Relaxed surfaces of PbCrO4 (I41/amd)

Miller indices refer to the conventional cell with roughly a = 7.5 Å, c = 6.5 Å. A slab's termination, or an adsorbate's site, needn't be the most stable one. Unless it was free, the lattice is the bulk crystal's, which may come from another functional.

A (100) slab (6 Cr, 24 O and 6 Pb atoms), relaxed in r2SCAN+rVV10:
36
Lattice="6.5467 0 0 0 7.5013 0 0 0 24.5289" pbc="T T F"
O 0.059 1.875 7.254
O 6.488 5.626 7.254
O 4.694 0.566 8.622
Pb 2.366 1.875 8.607
Cr 5.702 1.875 8.577
O 4.694 3.184 8.622
O 1.853 4.317 8.622
Cr 0.845 5.626 8.577
Pb 4.181 5.626 8.607
O 1.853 6.935 8.622
O 0.259 1.875 9.84
O 6.288 5.626 9.84
O 3.041 1.875 10.956
O 3.506 5.626 10.956
O 5.049 0.576 12.264
Pb 0.771 1.875 12.264
Cr 4.047 1.875 12.264
O 5.049 3.175 12.264
O 1.498 4.327 12.264
Cr 2.5 5.626 12.264
Pb 5.776 5.626 12.264
O 1.498 6.925 12.264
O 3.041 1.875 13.573
O 3.506 5.626 13.573
O 0.259 1.875 14.689
O 6.288 5.626 14.689
O 4.694 0.566 15.906
Pb 2.366 1.875 15.922
O 4.694 3.184 15.906
O 1.853 4.317 15.906
Pb 4.181 5.626 15.922
O 1.853 6.935 15.906
Cr 5.702 1.875 15.952
Cr 0.845 5.626 15.952
O 0.059 1.875 17.275
O 6.488 5.626 17.275

A (310) slab (10 Cr, 40 O and 10 Pb atoms), relaxed in r2SCAN+rVV10:
60
Lattice="6.5467 0 0 -3.2734 11.8607 0 0 0 27.5683" pbc="T T F"
O 3.098 10.802 7.306
O 1.652 0.668 8.146
Cr -2.541 11.273 8.542
O 3.245 7.409 8.583
Pb 0.737 11.206 8.627
O -1.441 10.077 9.014
O 3.2 3.749 9.405
O 1.286 9.054 9.455
O 2.883 11.673 9.746
Cr 2.336 7.811 9.834
Pb -0.996 7.842 9.885
O 1.365 6.561 10.287
O -1.442 5.377 10.376
Cr 4.114 4.095 10.675
Pb 0.889 4.154 10.725
O 3.448 0.105 10.795
O 5.142 2.847 11.044
O 3.424 8.222 11.035
O 1.41 1.785 11.539
O 3.023 4.418 11.906
Cr 2.4 0.559 12.004
Pb 5.689 0.632 11.951
O -0.278 8.573 12.104
O -1.88 11.193 12.438
O 0.285 4.864 12.959
O 1.74 10.175 12.973
O 3.365 1.017 13.233
Cr 0.726 8.95 13.36
Pb 3.996 8.98 13.376
O -1.711 6.529 13.812
O 1.711 7.704 13.756
Cr -0.726 5.283 14.208
Pb 2.551 5.253 14.192
O -0.091 1.355 14.336
O 4.806 4.058 14.595
O -0.285 9.369 14.609
O 1.88 3.04 15.131
O 0.278 5.659 15.464
Pb 4.131 1.74 15.617
Cr 0.873 1.814 15.564
O 3.523 9.815 15.662
O 1.864 0.587 16.029
O 3.123 6.01 16.534
O 1.405 11.386 16.525
O -0.174 2.267 16.773
Pb -0.889 10.079 16.843
Cr 2.433 10.138 16.893
O 1.442 8.855 17.192
O -1.365 7.672 17.281
Pb 0.996 6.39 17.683
Cr 4.21 6.422 17.735
O 3.664 2.56 17.822
O -1.286 5.179 18.113
O 3.346 10.484 18.163
O 1.441 4.156 18.555
Pb -0.737 3.027 18.941
Cr 2.541 2.959 19.026
O 3.302 6.824 18.986
O 1.621 1.704 19.422
O 3.448 3.43 20.262

A (110) slab (4 Cr, 16 O and 4 Pb atoms), relaxed in r2SCAN+rVV10:
24
Lattice="6.233 0 0 -2.7948 5.5713 0 0 0 24.2202" pbc="T T F"
O 4.478 2.9 7.277
O -2.438 5.457 7.277
Cr -2.096 4.178 8.185
Pb 2.418 1.393 8.266
O 2.798 3.687 9.103
O -0.757 4.67 9.103
O 4.205 0.995 9.824
O 0.63 1.791 9.824
Cr -0.699 1.393 10.739
Pb 1.02 4.178 10.711
O 5.816 0.08 11.662
O -0.98 2.705 11.662
O 2.699 0.08 12.558
O 2.136 2.705 12.558
Cr 2.418 1.393 13.481
Pb -2.096 4.178 13.509
O 1.089 0.995 14.396
O 3.747 1.791 14.396
O -0.318 3.687 15.117
O 2.359 4.67 15.117
Pb -0.699 1.393 15.955
Cr 1.02 4.178 16.035
O 1.362 2.9 16.943
O 0.679 5.457 16.943

A (301) slab (10 Cr, 40 O and 10 Pb atoms), relaxed in r2SCAN+rVV10:
60
Lattice="7.5013 0 0 -3.7507 10.512 0 0 0 26.3313" pbc="T T F"
O -1.875 5.259 7.341
O 1.875 5.338 7.307
Pb 1.875 7.888 7.802
O -0.519 7.465 8.01
O 4.27 7.465 8.01
Cr -1.875 6.588 8.261
Cr 1.875 4.975 8.87
O 0.574 4.052 9.277
O 3.176 4.052 9.277
Pb 5.626 3.638 9.357
O 1.875 6.473 9.648
O 1.875 9.473 9.622
O -1.875 9.81 9.58
O -1.875 5.938 9.838
O 4.323 1.308 10.124
O 6.929 1.308 10.124
Pb 1.875 1.903 10.134
Cr 5.626 0.382 10.48
Cr -1.875 9.388 11.125
O -0.566 8.446 11.503
O 4.316 8.446 11.503
Pb 1.875 7.853 11.742
O 5.626 3.718 11.822
O 1.875 0.328 11.958
O 1.875 3.36 12.058
O 1.875 10.434 12.06
Pb -1.875 6.362 12.224
O 0.578 5.701 12.557
O 3.173 5.701 12.557
Cr 1.875 4.77 12.924
Cr 5.626 3.26 13.407
O -0.578 2.328 13.775
O 4.328 2.328 13.775
Pb 1.875 1.667 14.107
O 5.626 4.669 14.273
O 1.875 8.107 14.271
O -1.875 7.702 14.373
O 1.875 4.312 14.51
Pb 5.626 0.176 14.589
O -3.185 10.096 14.828
O -0.566 10.096 14.828
Cr -1.875 9.154 15.206
Cr 1.875 7.648 15.851
Pb -1.875 6.127 16.197
O 0.572 6.722 16.207
O 3.178 6.722 16.207
O 1.875 2.091 16.493
O 5.626 1.557 16.683
O 1.875 9.068 16.709
O -1.875 8.731 16.752
Pb 1.875 4.391 16.975
O -0.574 3.978 17.054
O 4.325 3.978 17.054
Cr 5.626 3.054 17.461
Cr 1.875 1.441 18.07
O 0.519 0.564 18.321
O 3.231 0.564 18.321
Pb 5.626 0.141 18.53
O 5.626 2.691 19.024
O 1.875 2.77 18.99
